Relaxed structures: Pm-3m RuAl(100) on P63/mmc Na3As(10-10)

15 cells of RuAl(100) on 3 of Na3As(10-10), with [010] along [0001]; the film is strained by +0.9% and −0.1% in the plane and −0.2% along its normal. The learned potential PET-MAD placed the film on the substrate, for up to three pairs of terminations. DFT then relaxed up to 6 Å on each side of the interface, with the rest of the substrate held and the rest of the film rigid, and the same atoms of each slab alone.

The interface (60 Al, 36 As, 108 Na and 60 Ru atoms), relaxed in r2SCAN+rVV10:
264
Lattice="0 8.9286 0 -15.0321 0 0 0 0 50.4" pbc="T T F"
Na -10.026 6.698 6.51
Na -5.016 6.698 6.51
Na -0.005 6.698 6.51
Na -12.528 0.658 7.91
Na -7.517 0.658 7.91
Na -2.506 0.658 7.91
Na -12.53 3.798 7.91
Na -7.519 3.798 7.91
Na -2.508 3.798 7.91
As -12.53 6.692 7.989
As -7.519 6.692 7.989
As -2.509 6.692 7.989
As -10.022 2.228 9.193
As -5.011 2.228 9.193
As 0 2.228 9.193
Na -10.029 5.186 9.377
Na -5.018 5.186 9.377
Na -0.008 5.186 9.377
Na -10.023 8.2 9.381
Na -5.012 8.2 9.381
Na -0.001 8.2 9.381
Na -12.526 2.224 10.741
Na -7.516 2.224 10.741
Na -2.505 2.224 10.741
Na -12.529 6.686 10.841
Na -7.519 6.686 10.841
Na -2.508 6.686 10.841
Na -10.021 0.722 12.234
Na -5.011 0.722 12.234
Na 0 0.722 12.234
Na -10.021 3.742 12.234
Na -5.011 3.742 12.234
Na 0 3.742 12.234
As -10.021 6.697 12.234
As -5.011 6.697 12.234
As 0 6.697 12.234
As -12.527 2.232 13.681
As -7.516 2.232 13.681
As -2.505 2.232 13.681
Na -12.527 5.186 13.681
Na -7.516 5.186 13.681
Na -2.505 5.186 13.681
Na -12.527 8.206 13.681
Na -7.516 8.206 13.681
Na -2.505 8.206 13.681
Na -10.021 2.232 15.127
Na -5.011 2.232 15.127
Na 0 2.232 15.127
Na -10.021 6.697 15.127
Na -5.011 6.697 15.127
Na 0 6.697 15.127
Na -12.527 0.722 16.573
Na -7.516 0.722 16.573
Na -2.505 0.722 16.573
Na -12.527 3.742 16.573
Na -7.516 3.742 16.573
Na -2.505 3.742 16.573
As -12.527 6.697 16.573
As -7.516 6.697 16.573
As -2.505 6.697 16.573
As -10.021 2.232 18.02
As -5.011 2.232 18.02
As 0 2.232 18.02
Na -10.021 5.186 18.02
Na -5.011 5.186 18.02
Na 0 5.186 18.02
Na -10.021 8.206 18.02
Na -5.011 8.206 18.02
Na 0 8.206 18.02
Na -12.527 2.232 19.466
Na -7.516 2.232 19.466
Na -2.505 2.232 19.466
Na -12.527 6.697 19.466
Na -7.516 6.697 19.466
Na -2.505 6.697 19.466
Na -10.021 0.722 20.913
Na -5.011 0.722 20.913
Na 0 0.722 20.913
Na -10.021 3.742 20.913
Na -5.011 3.742 20.913
Na 0 3.742 20.913
As -10.021 6.697 20.913
As -5.011 6.697 20.913
As 0 6.697 20.913
As -12.527 2.232 22.359
As -7.516 2.232 22.359
As -2.505 2.232 22.359
Na -12.527 5.186 22.359
Na -7.516 5.186 22.359
Na -2.505 5.186 22.359
Na -12.527 8.206 22.359
Na -7.516 8.206 22.359
Na -2.505 8.206 22.359
Na -10.021 2.232 23.806
Na -5.011 2.232 23.806
Na 0 2.232 23.806
Na -10.021 6.697 23.806
Na -5.011 6.697 23.806
Na 0 6.697 23.806
Na -12.527 0.722 25.252
Na -7.516 0.722 25.252
Na -2.505 0.722 25.252
Na -12.527 3.742 25.252
Na -7.516 3.742 25.252
Na -2.505 3.742 25.252
As -12.527 6.697 25.252
As -7.516 6.697 25.252
As -2.505 6.697 25.252
As -10.021 2.232 26.699
As -5.011 2.232 26.699
As 0 2.232 26.699
Na -10.021 5.186 26.699
Na -5.011 5.186 26.699
Na 0 5.186 26.699
Na -10.021 8.206 26.699
Na -5.011 8.206 26.699
Na 0 8.206 26.699
Na -7.579 1.722 28.143
Na -12.689 6.603 28.134
Na -2.389 6.659 28.207
Na -2.246 2.397 28.294
Na -12.839 2.862 28.336
Na -7.494 6.797 28.273
Na -5.186 3.614 29.185
As -10.226 6.875 29.223
Na -10.756 0.755 29.269
As -4.835 6.427 29.47
Na -9.157 4.34 29.839
Na -4.591 0.562 29.887
Na -0.079 5.256 30.794
Na -0.161 1.208 31.194
Na -11.676 4.687 31.383
Na -12.301 7.654 31.355
Na -3.231 4.61 31.61
Na -6.164 7.65 31.582
Na -6.323 4.605 31.698
Na -9.144 7.412 31.672
Na -2.893 7.522 31.697
Na -8.984 1.618 31.808
As -11.871 1.407 32.357
As -2.939 1.631 32.414
As -6.179 1.536 32.488
As -0.032 7.526 32.534
Ru -9.082 4.803 33.036
Na -13.846 3.299 33.062
Ru -4.505 0.103 33.745
Ru -4.617 3.026 33.73
Ru -1.498 0.146 33.783
Ru -13.572 0.208 33.783
Ru -10.611 3.018 33.756
Ru -7.563 3.056 33.847
Ru -1.727 3.306 33.798
Ru -1.377 5.848 33.795
Ru -13.423 6.184 33.836
Ru -10.629 8.831 33.845
Ru -4.821 6.175 33.891
Ru -10.849 6.301 33.865
Ru -7.348 6.29 33.895
Ru -7.518 8.891 33.874
Al -9.092 1.544 35.245
Al -0.114 1.637 35.228
Al -2.978 7.514 35.183
Al -3.09 1.626 35.307
Al -12.091 4.523 35.332
Al -6.056 4.509 35.344
Al -3.179 4.628 35.286
Al -12.086 1.565 35.375
Al -5.996 1.56 35.355
Al -14.994 4.625 35.369
Al -0.041 7.547 35.371
Al -9.068 7.566 35.428
Al -12.219 7.702 35.447
Al -9.087 4.625 35.474
Al -5.977 7.702 35.475
Ru -10.588 3.08 36.734
Ru -1.558 3.123 36.719
Ru -10.567 0.131 36.804
Ru -4.48 0.138 36.821
Ru -1.579 0.12 36.753
Ru -13.657 0.181 36.819
Ru -7.577 0.153 36.813
Ru -13.6 3.07 36.764
Ru -7.568 3.076 36.76
Ru -4.559 3.092 36.789
Ru -13.568 6.066 36.808
Ru -10.621 6.095 36.758
Ru -7.536 6.087 36.774
Ru -4.553 6.091 36.775
Ru -1.568 6.069 36.76
Al -12.073 1.618 38.276
Al -9.084 1.637 38.266
Al -6.061 1.62 38.27
Al -3.024 1.645 38.272
Al -0.107 1.635 38.268
Al -12.068 4.572 38.263
Al -9.083 4.591 38.257
Al -6.07 4.583 38.261
Al -3.055 4.59 38.258
Al -0.066 4.591 38.264
Al -12.095 7.585 38.278
Al -9.076 7.553 38.274
Al -6.057 7.576 38.284
Al -3.039 7.55 38.277
Al -0.074 7.559 38.267
Ru -13.585 0.13 39.742
Ru -10.578 0.13 39.742
Ru -7.572 0.13 39.742
Ru -4.565 0.13 39.742
Ru -1.559 0.13 39.742
Ru -13.585 3.106 39.742
Ru -10.578 3.106 39.742
Ru -7.572 3.106 39.742
Ru -4.565 3.106 39.742
Ru -1.559 3.106 39.742
Ru -13.585 6.082 39.742
Ru -10.578 6.082 39.742
Ru -7.572 6.082 39.742
Ru -4.565 6.082 39.742
Ru -1.559 6.082 39.742
Al -12.081 1.618 41.185
Al -9.074 1.618 41.185
Al -6.068 1.618 41.185
Al -3.061 1.618 41.185
Al -0.055 1.618 41.185
Al -12.081 4.594 41.185
Al -9.074 4.594 41.185
Al -6.068 4.594 41.185
Al -3.061 4.594 41.185
Al -0.055 4.594 41.185
Al -12.081 7.57 41.185
Al -9.074 7.57 41.185
Al -6.068 7.57 41.185
Al -3.061 7.57 41.185
Al -0.055 7.57 41.185
Ru -13.584 0.129 42.743
Ru -10.578 0.129 42.743
Ru -7.572 0.129 42.743
Ru -4.565 0.129 42.743
Ru -1.559 0.129 42.743
Ru -13.584 3.105 42.743
Ru -10.578 3.105 42.743
Ru -7.572 3.105 42.743
Ru -4.565 3.105 42.743
Ru -1.559 3.105 42.743
Ru -13.584 6.081 42.743
Ru -10.578 6.081 42.743
Ru -7.572 6.081 42.743
Ru -4.565 6.081 42.743
Ru -1.559 6.081 42.743
Al -12.081 1.62 43.998
Al -9.075 1.62 43.998
Al -6.068 1.62 43.998
Al -3.062 1.62 43.998
Al -0.055 1.62 43.998
Al -12.081 4.596 43.998
Al -9.075 4.596 43.998
Al -6.068 4.596 43.998
Al -3.062 4.596 43.998
Al -0.055 4.596 43.998
Al -12.081 7.572 43.998
Al -9.075 7.572 43.998
Al -6.068 7.572 43.998
Al -3.062 7.572 43.998
Al -0.055 7.572 43.998

The strained slab of Pm-3m RuAl(100) alone (60 Al and 60 Ru atoms), relaxed in r2SCAN+rVV10:
120
Lattice="0 8.9286 0 -15.0321 0 0 0 0 25.6" pbc="T T F"
Ru -8.999 4.824 7.183
Ru -10.512 0.413 8.185
Ru -1.464 0.466 8.226
Ru -4.871 2.894 8.218
Ru -10.375 2.979 8.234
Ru -7.42 3.146 8.225
Ru -1.787 5.848 8.193
Ru -10.854 5.996 8.197
Ru -7.346 6.305 8.18
Ru -4.729 6.412 8.2
Ru -13.295 6.476 8.177
Ru -13.952 8.832 8.21
Ru -7.524 8.911 8.25
Ru -4.665 0.122 8.272
Ru -1.77 3.135 8.287
Al -12.214 1.615 9.614
Al -12.151 4.479 9.616
Al -3.313 4.598 9.62
Al -0.04 4.646 9.566
Al -9.169 7.63 9.629
Al -3.049 7.638 9.636
Al -8.964 1.613 9.71
Al -3.186 1.652 9.715
Al -0.056 1.778 9.69
Al -9.042 4.647 9.699
Al -6.07 4.678 9.706
Al -0.254 7.481 9.663
Al -12.014 7.798 9.707
Al -6.15 1.532 9.792
Al -6.07 7.684 9.862
Ru -10.608 3.114 11.048
Ru -13.583 6.133 11.005
Ru -10.645 6.096 11.026
Ru -13.691 0.147 11.072
Ru -10.596 0.221 11.128
Ru -1.587 0.201 11.078
Ru -4.659 3.124 11.134
Ru -13.632 3.153 11.087
Ru -7.58 3.162 11.119
Ru -1.624 3.19 11.065
Ru -1.648 6.05 11.069
Ru -7.621 6.137 11.087
Ru -4.59 6.144 11.135
Ru -7.648 0.133 11.196
Ru -4.564 0.165 11.186
Al -12.147 1.65 12.583
Al -9.121 1.689 12.621
Al -6.124 1.652 12.633
Al -3.08 1.683 12.611
Al -0.111 1.667 12.6
Al -12.113 4.636 12.577
Al -9.137 4.634 12.586
Al -3.121 4.619 12.61
Al -6.121 4.653 12.612
Al -0.085 4.656 12.576
Al -12.133 7.608 12.58
Al -9.164 7.572 12.597
Al -6.113 7.592 12.639
Al -3.061 7.6 12.607
Al -0.104 7.576 12.575
Ru -13.632 0.168 14.064
Ru -10.625 0.168 14.064
Ru -7.619 0.168 14.064
Ru -4.612 0.168 14.064
Ru -1.606 0.168 14.064
Ru -13.632 3.144 14.064
Ru -10.625 3.144 14.064
Ru -7.619 3.144 14.064
Ru -4.612 3.144 14.064
Ru -1.606 3.144 14.064
Ru -13.632 6.121 14.064
Ru -10.625 6.121 14.064
Ru -7.619 6.121 14.064
Ru -4.612 6.121 14.064
Ru -1.606 6.121 14.064
Al -12.127 1.656 15.507
Al -9.121 1.656 15.507
Al -6.115 1.656 15.507
Al -3.108 1.656 15.507
Al -0.102 1.656 15.507
Al -12.127 4.633 15.507
Al -9.121 4.633 15.507
Al -6.115 4.633 15.507
Al -3.108 4.633 15.507
Al -0.102 4.633 15.507
Al -12.127 7.609 15.507
Al -9.121 7.609 15.507
Al -6.115 7.609 15.507
Al -3.108 7.609 15.507
Al -0.102 7.609 15.507
Ru -13.631 0.167 17.065
Ru -10.625 0.167 17.065
Ru -7.619 0.167 17.065
Ru -4.612 0.167 17.065
Ru -1.606 0.167 17.065
Ru -13.631 3.143 17.065
Ru -10.625 3.143 17.065
Ru -7.619 3.143 17.065
Ru -4.612 3.143 17.065
Ru -1.606 3.143 17.065
Ru -13.631 6.119 17.065
Ru -10.625 6.119 17.065
Ru -7.619 6.119 17.065
Ru -4.612 6.119 17.065
Ru -1.606 6.119 17.065
Al -12.128 1.658 18.32
Al -9.122 1.658 18.32
Al -6.115 1.658 18.32
Al -3.109 1.658 18.32
Al -0.102 1.658 18.32
Al -12.128 4.634 18.32
Al -9.122 4.634 18.32
Al -6.115 4.634 18.32
Al -3.109 4.634 18.32
Al -0.102 4.634 18.32
Al -12.128 7.61 18.32
Al -9.122 7.61 18.32
Al -6.115 7.61 18.32
Al -3.109 7.61 18.32
Al -0.102 7.61 18.32
